Relaxed structures from a DFT study of cyclo[C(CH2CH3)CH2CH2CH2CH] adsorbed on Ni(111)

They can include metastable forms and reference structures, such as a clean host or a free molecule. Learned potentials proposed many of the starting structures, and made any amorphous part.

A slab (C7H12Ni64, net moment 39 μB), relaxed in rev-vdW-DF2 with the first 32 atoms held:
83
Lattice="9.8909 0 0 -4.9455 8.5658 0 0 0 25" pbc="T T F"
Ni 0 0 6
Ni 2.473 0 6
Ni 4.946 0 6
Ni 7.418 0 6
Ni -1.236 2.141 6
Ni 1.236 2.141 6
Ni 3.709 2.141 6
Ni 6.182 2.141 6
Ni -2.473 4.283 6
Ni 0 4.283 6
Ni 2.473 4.283 6
Ni 4.946 4.283 6
Ni -3.709 6.424 6
Ni -1.236 6.424 6
Ni 1.236 6.424 6
Ni 3.709 6.424 6
Ni 0 1.428 8.019
Ni 2.473 1.428 8.019
Ni 4.946 1.428 8.019
Ni 7.418 1.428 8.019
Ni -1.236 3.569 8.019
Ni 1.236 3.569 8.019
Ni 3.709 3.569 8.019
Ni 6.182 3.569 8.019
Ni -2.473 5.71 8.019
Ni 0 5.71 8.019
Ni 2.473 5.71 8.019
Ni 4.946 5.71 8.019
Ni -3.709 7.852 8.019
Ni -1.236 7.852 8.019
Ni 1.236 7.852 8.019
Ni 3.709 7.852 8.019
Ni 1.238 0.718 10.02
Ni 3.712 0.713 10.024
Ni 6.191 0.712 10.015
Ni 8.663 0.726 10.029
Ni 2.476 2.856 10.024
Ni 4.949 2.857 10.023
Ni 7.426 2.858 10.035
Ni 3.711 4.992 10.029
Ni -2.468 7.133 10.023
Ni 0.009 7.133 10.018
Ni 2.477 7.127 10.02
Ni 4.951 7.13 10.02
Ni 0 2.872 10.066
Ni -1.223 4.986 10.061
Ni 1.215 4.977 10.076
Ni 6.205 4.984 10.055
Ni 2.477 0.004 12.019
Ni 4.951 0.012 12.004
Ni 1.269 2.127 12.009
Ni 3.716 2.141 12.027
Ni 6.159 2.124 12.004
Ni 8.653 2.117 12.044
Ni 2.49 4.28 12.029
Ni 4.945 4.278 12.031
Ni -3.711 6.429 12.024
Ni 1.261 6.434 12.015
Ni 3.721 6.421 12.023
Ni -1.238 6.464 11.998
Ni -4.933 8.546 12.002
Ni 2.474 8.557 12
Ni 7.415 4.273 12.095
Ni 0.02 4.309 12.299
C -1.216 3.766 13.89
H 8.519 1.506 14.028
H -2.246 4.221 13.972
H -1.107 6.573 14.12
H 1.012 1.895 14.157
H 1.444 7.005 14.235
C -0.133 4.631 14.312
C -1.053 2.412 14.598
C -0.425 6.031 14.815
H 1.898 4.011 14.931
C 0.429 2.357 14.986
C 0.793 6.891 15.126
C 0.839 3.823 15.167
H 0.491 7.902 15.438
H 8.181 2.426 15.491
H -1.018 5.905 15.747
H 0.617 1.737 15.874
H 1.41 6.45 15.924
H 0.685 4.134 16.221

A slab (C7H12Ni64, net moment 39.1 μB), relaxed in rev-vdW-DF2 with the first 32 atoms held:
83
Lattice="9.8909 0 0 -4.9455 8.5658 0 0 0 25" pbc="T T F"
Ni 0 0 6
Ni 2.473 0 6
Ni 4.946 0 6
Ni 7.418 0 6
Ni -1.236 2.141 6
Ni 1.236 2.141 6
Ni 3.709 2.141 6
Ni 6.182 2.141 6
Ni -2.473 4.283 6
Ni 0 4.283 6
Ni 2.473 4.283 6
Ni 4.946 4.283 6
Ni -3.709 6.424 6
Ni -1.236 6.424 6
Ni 1.236 6.424 6
Ni 3.709 6.424 6
Ni 0 1.428 8.019
Ni 2.473 1.428 8.019
Ni 4.946 1.428 8.019
Ni 7.418 1.428 8.019
Ni -1.236 3.569 8.019
Ni 1.236 3.569 8.019
Ni 3.709 3.569 8.019
Ni 6.182 3.569 8.019
Ni -2.473 5.71 8.019
Ni 0 5.71 8.019
Ni 2.473 5.71 8.019
Ni 4.946 5.71 8.019
Ni -3.709 7.852 8.019
Ni -1.236 7.852 8.019
Ni 1.236 7.852 8.019
Ni 3.709 7.852 8.019
Ni 1.244 0.715 10.015
Ni 3.718 0.715 10.018
Ni 6.193 0.71 10.034
Ni 4.962 2.849 10.029
Ni 2.471 2.857 10.022
Ni -1.228 4.99 10.024
Ni 1.239 4.992 10.03
Ni 3.709 4.998 10.021
Ni 6.19 4.987 10.02
Ni -2.466 7.133 10.024
Ni 0.01 7.133 10.025
Ni 4.949 7.136 10.023
Ni 8.657 0.722 10.058
Ni -0.023 2.836 10.074
Ni 7.437 2.838 10.062
Ni 2.48 7.156 10.055
Ni 1.267 2.15 12.008
Ni 3.708 2.139 12.012
Ni 6.163 2.145 12.032
Ni -2.465 4.305 12.007
Ni 0.014 4.289 12.026
Ni 2.481 4.285 12.029
Ni 4.94 4.292 12.006
Ni -3.695 6.414 12.017
Ni -1.225 6.421 12.026
Ni 1.24 6.418 12.033
Ni 3.719 6.411 12.026
Ni -4.903 8.533 11.992
Ni -0.015 8.548 12.01
Ni -2.448 8.556 12.006
Ni 2.469 8.561 12.092
Ni -1.204 2.128 12.284
C 7.681 1.341 13.942
H 0.297 0.062 13.976
H 7.547 0.228 14.012
H 5.666 2.349 14.104
H 7.195 4.221 14.14
C -0.907 1.849 14.29
H 1.19 1.441 14.639
C 0.219 0.919 14.691
C 6.62 2.186 14.656
H -0.388 3.933 14.79
C 7.338 3.503 14.981
C -1.071 3.127 15.106
H 6.332 1.643 15.578
H 6.935 4 15.875
C 0.02 0.296 16.082
H 4.008 8.322 16.135
H -0.824 2.897 16.159
H -4.118 8.144 16.286
H 0.034 1.053 16.879

A slab (C7H12Ni64, net moment 39.1 μB), relaxed in rev-vdW-DF2 with the first 32 atoms held:
83
Lattice="9.8909 0 0 -4.9455 8.5658 0 0 0 25" pbc="T T F"
Ni 0 0 6
Ni 2.473 0 6
Ni 4.946 0 6
Ni 7.418 0 6
Ni -1.236 2.141 6
Ni 1.236 2.141 6
Ni 3.709 2.141 6
Ni 6.182 2.141 6
Ni -2.473 4.283 6
Ni 0 4.283 6
Ni 2.473 4.283 6
Ni 4.946 4.283 6
Ni -3.709 6.424 6
Ni -1.236 6.424 6
Ni 1.236 6.424 6
Ni 3.709 6.424 6
Ni 0 1.428 8.019
Ni 2.473 1.428 8.019
Ni 4.946 1.428 8.019
Ni 7.418 1.428 8.019
Ni -1.236 3.569 8.019
Ni 1.236 3.569 8.019
Ni 3.709 3.569 8.019
Ni 6.182 3.569 8.019
Ni -2.473 5.71 8.019
Ni 0 5.71 8.019
Ni 2.473 5.71 8.019
Ni 4.946 5.71 8.019
Ni -3.709 7.852 8.019
Ni -1.236 7.852 8.019
Ni 1.236 7.852 8.019
Ni 3.709 7.852 8.019
Ni 1.247 0.713 10.022
Ni 3.715 0.716 10.016
Ni 6.182 0.717 10.018
Ni 8.66 0.713 10.02
Ni 0.008 2.856 10.027
Ni 2.48 2.864 10.038
Ni 7.424 2.854 10.023
Ni -1.236 4.991 10.031
Ni 1.256 4.985 10.046
Ni -2.472 7.127 10.023
Ni 0.003 7.13 10.016
Ni 2.482 7.13 10.024
Ni 4.948 7.132 10.027
Ni 4.951 2.874 10.059
Ni 3.727 4.988 10.062
Ni 6.163 4.978 10.075
Ni 0.011 0.015 12.005
Ni 7.427 0.003 12
Ni -1.221 2.14 12.025
Ni 1.238 2.135 12.022
Ni 3.713 2.097 12.002
Ni 6.212 2.131 12.01
Ni -2.457 4.274 12.028
Ni 0.005 4.278 12.03
Ni -3.682 6.435 12.014
Ni -1.229 6.419 12.025
Ni 1.216 6.436 12.007
Ni 3.709 6.438 12.034
Ni 0.006 8.549 12.001
Ni -2.468 8.558 12.018
Ni 2.478 4.291 12.095
Ni 4.955 4.254 12.319
C 3.736 4.771 13.931
H 2.711 4.313 14.004
H 3.875 1.968 14.149
H 3.562 7.026 14.052
H 6.426 1.555 14.217
H 5.953 6.659 14.159
C 4.827 3.918 14.34
C 3.896 6.13 14.627
C 4.561 2.511 14.837
H 6.862 4.552 14.933
C 5.383 6.197 14.996
C 5.794 1.664 15.123
C 5.805 4.736 15.179
H 5.509 0.651 15.442
H 3.252 6.117 15.529
H 3.984 2.626 15.78
H 6.424 2.113 15.905
H 5.577 6.822 15.88
H 5.665 4.427 16.235

A slab (C7H12Ni64, net moment 38.9 μB), relaxed in rev-vdW-DF2 with the first 32 atoms held:
83
Lattice="9.8909 0 0 -4.9455 8.5658 0 0 0 25" pbc="T T F"
Ni 0 0 6
Ni 2.473 0 6
Ni 4.946 0 6
Ni 7.418 0 6
Ni -1.236 2.141 6
Ni 1.236 2.141 6
Ni 3.709 2.141 6
Ni 6.182 2.141 6
Ni -2.473 4.283 6
Ni 0 4.283 6
Ni 2.473 4.283 6
Ni 4.946 4.283 6
Ni -3.709 6.424 6
Ni -1.236 6.424 6
Ni 1.236 6.424 6
Ni 3.709 6.424 6
Ni 0 1.428 8.019
Ni 2.473 1.428 8.019
Ni 4.946 1.428 8.019
Ni 7.418 1.428 8.019
Ni -1.236 3.569 8.019
Ni 1.236 3.569 8.019
Ni 3.709 3.569 8.019
Ni 6.182 3.569 8.019
Ni -2.473 5.71 8.019
Ni 0 5.71 8.019
Ni 2.473 5.71 8.019
Ni 4.946 5.71 8.019
Ni -3.709 7.852 8.019
Ni -1.236 7.852 8.019
Ni 1.236 7.852 8.019
Ni 3.709 7.852 8.019
Ni 1.244 0.706 10.022
Ni 3.716 0.707 10.02
Ni 6.184 0.71 10.025
Ni 8.657 0.713 10.021
Ni 4.955 2.849 10.019
Ni 0.003 2.853 10.023
Ni 2.477 2.85 10.025
Ni 7.425 2.873 10.05
Ni 1.242 4.998 10.019
Ni 3.716 4.997 10.015
Ni 6.194 5.001 10.048
Ni 2.473 7.14 10.017
Ni 4.968 7.13 10.038
Ni -1.235 5.003 10.054
Ni -2.463 7.121 10.072
Ni -0.02 7.122 10.064
Ni -0.002 0.015 12.009
Ni 2.482 0.035 12.005
Ni 4.958 0.004 12.019
Ni 7.425 0.004 12.019
Ni -1.225 2.129 12.024
Ni 1.245 2.139 12.027
Ni 3.716 2.138 12.023
Ni 6.182 2.131 12.025
Ni 0.039 4.256 11.998
Ni 2.484 4.272 12.013
Ni 4.916 4.251 11.995
Ni 1.259 6.427 12.015
Ni 3.697 6.419 11.994
Ni 7.421 4.267 12.096
Ni 6.168 6.426 12.114
Ni -1.193 6.426 12.243
C -2.418 5.539 13.802
H 5.547 6.795 13.771
H -2.346 4.422 13.964
C -1.228 6.277 14.238
H 1.674 6.497 14.175
H -1.831 8.392 14.277
H 0.062 4.548 14.386
C 6.229 6.167 14.451
H 5.551 5.391 14.838
C -0.119 5.499 14.928
C -1.72 7.533 14.97
C 1.2 6.227 15.142
C -3.097 7.123 15.518
H 1.915 5.59 15.684
H 1.073 7.164 15.706
H -3.755 7.981 15.718
H -1.022 7.861 15.755
H -0.522 5.204 15.922
H -2.973 6.563 16.46

A slab (C7H12Ni64, net moment 39.1 μB), relaxed in rev-vdW-DF2 with the first 32 atoms held:
83
Lattice="9.8909 0 0 -4.9455 8.5658 0 0 0 25" pbc="T T F"
Ni 0 0 6
Ni 2.473 0 6
Ni 4.946 0 6
Ni 7.418 0 6
Ni -1.236 2.141 6
Ni 1.236 2.141 6
Ni 3.709 2.141 6
Ni 6.182 2.141 6
Ni -2.473 4.283 6
Ni 0 4.283 6
Ni 2.473 4.283 6
Ni 4.946 4.283 6
Ni -3.709 6.424 6
Ni -1.236 6.424 6
Ni 1.236 6.424 6
Ni 3.709 6.424 6
Ni 0 1.428 8.019
Ni 2.473 1.428 8.019
Ni 4.946 1.428 8.019
Ni 7.418 1.428 8.019
Ni -1.236 3.569 8.019
Ni 1.236 3.569 8.019
Ni 3.709 3.569 8.019
Ni 6.182 3.569 8.019
Ni -2.473 5.71 8.019
Ni 0 5.71 8.019
Ni 2.473 5.71 8.019
Ni 4.946 5.71 8.019
Ni -3.709 7.852 8.019
Ni -1.236 7.852 8.019
Ni 1.236 7.852 8.019
Ni 3.709 7.852 8.019
Ni 1.238 0.716 10.014
Ni 6.181 0.71 10.034
Ni 8.655 0.715 10.019
Ni 7.411 2.849 10.029
Ni 0.011 2.857 10.022
Ni -1.228 4.998 10.021
Ni 1.243 4.993 10.029
Ni 3.711 4.991 10.024
Ni 6.183 4.987 10.02
Ni -2.466 7.137 10.022
Ni 2.474 7.133 10.025
Ni 4.949 7.133 10.024
Ni 3.716 0.722 10.058
Ni 2.506 2.837 10.075
Ni 4.936 2.838 10.062
Ni 0.004 7.156 10.054
Ni -1.225 2.139 12.013
Ni 6.212 2.145 12.033
Ni 1.216 2.151 12.007
Ni -2.458 4.292 12.007
Ni 0.001 4.285 12.028
Ni 2.468 4.291 12.025
Ni 4.946 4.305 12.007
Ni -1.234 6.412 12.025
Ni 1.244 6.42 12.033
Ni 3.71 6.422 12.026
Ni 6.18 6.415 12.018
Ni -2.502 8.535 11.991
Ni 2.5 8.549 12.011
Ni 4.933 8.557 12.006
Ni 0.015 8.561 12.091
Ni 3.688 2.129 12.287
H 2.196 0.066 13.989
H 4.829 0.237 14.018
C 4.695 1.349 13.951
H 6.71 2.353 14.114
H 5.185 4.228 14.136
C 3.393 1.857 14.294
H 1.292 1.45 14.628
C 2.265 0.931 14.694
C 5.755 2.195 14.664
H 2.874 3.946 14.778
C 5.039 3.515 14.98
C 3.555 3.142 15.102
H 6.039 1.657 15.589
H 5.439 4.016 15.873
C 2.45 0.326 16.096
H 3.304 2.919 16.156
H -1.535 8.357 16.167
H -3.3 8.17 16.298
H 2.422 1.091 16.884
